Relaxed surfaces of PdAsSe (P213)

Miller indices refer to the conventional cell with roughly a = 6.1 Å. A slab's termination, or an adsorbate's site, needn't be the most stable one. Unless it was free, the lattice is the bulk crystal's, which may come from another functional.

A (100) slab with CO added as an adsorbate (As8COPd8Se8), relaxed in RPBE with the first 16 atoms held:
26
Lattice="6.2364 0 0 0 6.2364 0 0 0 25.0721" pbc="T T F"
Se 0.74 2.278 5.868
As 3.742 3.864 5.924
Pd 4.542 1.636 6.733
Pd 1.509 4.629 6.687
As 2.188 0.849 7.22
Se 5.283 5.345 7.154
As 5.507 2.285 9.021
Se 2.395 3.931 9.056
Pd 1.622 1.514 9.692
Pd 4.839 4.615 9.801
Se 4.094 0.849 10.443
As 0.959 5.379 10.428
Se 0.976 2.27 12.129
As 4.077 3.976 12.144
Pd 1.72 4.74 12.771
Pd 4.741 1.605 12.88
As 2.4 0.837 13.521
Se 5.485 5.411 13.619
As 5.413 2.28 15.261
Se 2.25 4.079 15.343
Pd 1.54 1.582 15.819
Pd 4.79 4.751 16.031
Se 3.945 1.044 16.737
As 0.912 5.609 16.684
C 4.618 4.23 17.924
O 4.53 4.039 19.053

A (100) slab with CO added as an adsorbate (As8COPd8Se8), relaxed in RPBE with the first 16 atoms held:
26
Lattice="6.2364 0 0 0 6.2364 0 0 0 25.0721" pbc="T T F"
Se 0.74 2.278 5.868
As 3.742 3.864 5.924
Pd 4.542 1.636 6.733
Pd 1.509 4.629 6.687
As 2.188 0.849 7.22
Se 5.283 5.345 7.154
As 5.507 2.285 9.021
Se 2.395 3.931 9.056
Pd 1.622 1.514 9.692
Pd 4.839 4.615 9.801
Se 4.094 0.849 10.443
As 0.959 5.379 10.428
Se 0.976 2.27 12.129
As 4.077 3.976 12.144
Pd 1.72 4.74 12.771
Pd 4.741 1.605 12.88
Se 5.515 5.425 13.515
As 2.389 0.833 13.551
As 5.306 2.271 15.353
Se 2.164 4.011 15.419
Pd 1.423 1.483 15.838
Pd 4.626 4.727 15.886
As 0.622 5.492 16.649
Se 3.857 0.842 16.703
C 1.909 1.087 20.787
O 2.558 1.923 21.21
